Relaxed surfaces of Hf2AlN (P63/mmc)

Miller indices refer to the conventional cell with roughly a = 3.2 Å, c = 14.1 Å. A slab's termination, or an adsorbate's site, needn't be the most stable one. Unless it was free, the lattice is the bulk crystal's, which may come from another functional.

A (0001) slab with N added as an adsorbate (Al6Hf12N7), relaxed in r2SCAN with the first 15 atoms held:
25
Lattice="0 5.515 0 -4.7761 2.7575 0 0 0 26.9556" pbc="T T F"
Al -3.184 1.838 6.26
Al 0 1.838 6.26
Al -1.592 4.596 6.26
Hf -1.592 0.919 8.519
Hf -3.184 3.677 8.519
Hf 0 3.677 8.519
N 0 0 9.81
N -1.592 2.758 9.81
N -3.184 5.515 9.81
Hf -3.184 1.838 11.087
Hf 0 1.838 11.087
Hf -1.592 4.596 11.087
Al -1.592 0.919 13.369
Al -3.184 3.677 13.369
Al 0 3.677 13.369
Hf -3.183 1.838 15.611
Hf -4.775 4.596 15.66
Hf -1.591 4.595 15.66
N -4.75 2.742 16.955
N -1.617 2.742 16.955
N -3.183 5.544 16.955
Hf -1.666 0.962 18.265
Hf -3.183 3.59 18.266
Hf -4.7 6.477 18.266
N -3.183 1.838 19.314

A (0001) slab with N added as an adsorbate (Al6Hf12N7), relaxed in r2SCAN with the first 18 atoms held:
25
Lattice="0 5.515 0 -4.7761 2.7575 0 0 0 26.9556" pbc="T T F"
Hf -1.592 0.919 6.266
Hf -3.184 3.677 6.266
Hf 0 3.677 6.266
N 0 0 7.53
N -1.592 2.758 7.53
N -3.184 5.515 7.53
Hf -3.184 1.838 8.79
Hf 0 1.838 8.79
Hf -1.592 4.596 8.79
Al -1.592 0.919 11.087
Al -3.184 3.677 11.087
Al 0 3.677 11.087
Hf -3.184 1.838 13.369
Hf 0 1.838 13.369
Hf -1.592 4.596 13.369
N 0 0 14.646
N -1.592 2.758 14.646
N -3.184 5.515 14.646
Hf -1.592 0.919 15.948
Hf -3.184 3.677 15.957
Hf 0 3.677 15.957
Al -3.168 1.829 18.163
Al -0.015 1.829 18.162
Al -1.591 4.613 18.162
N -1.591 0.918 18.54
